Relaxed crystal structures

SrSn3Te4 (R-3m), relaxed in r2SCAN+rVV10:
{"group": "R-3m", "cell": {"a": 4.539, "c": 89.192}, "sites": [["Sr", "6c", 0, 0, 0.3111], ["Sn", "6c", 0, 0, 0.0655], ["Sn", "6c", 0, 0, 0.4393], ["Sn", "6c", 0, 0, 0.1869], ["Te", "3a", 0, 0, 0], ["Te", "3b", 0, 0, 0.5], ["Te", "6c", 0, 0, 0.3782], ["Te", "6c", 0, 0, 0.2476], ["Te", "6c", 0, 0, 0.1262]]}

CaSn4Te5 (I4/mmm), relaxed in r2SCAN+rVV10:
{"group": "I4/mmm", "cell": {"a": 4.479, "c": 31.822}, "sites": [["Ca", "2a", 0, 0, 0], ["Sn", "4e", 0, 0, 0.2007], ["Sn", "4e", 0, 0, 0.3997], ["Te", "2b", 0, 0, 0.5], ["Te", "4e", 0, 0, 0.1003], ["Te", "4e", 0, 0, 0.3]]}

CaSn4Te5 (R-3m), relaxed in r2SCAN+rVV10:
{"group": "R-3m", "cell": {"a": 4.486, "c": 55.112}, "sites": [["Ca", "3a", 0, 0, 0], ["Sn", "6c", 0, 0, 0.4008], ["Sn", "6c", 0, 0, 0.1997], ["Te", "3b", 0, 0, 0.5], ["Te", "6c", 0, 0, 0.2999], ["Te", "6c", 0, 0, 0.1004]]}
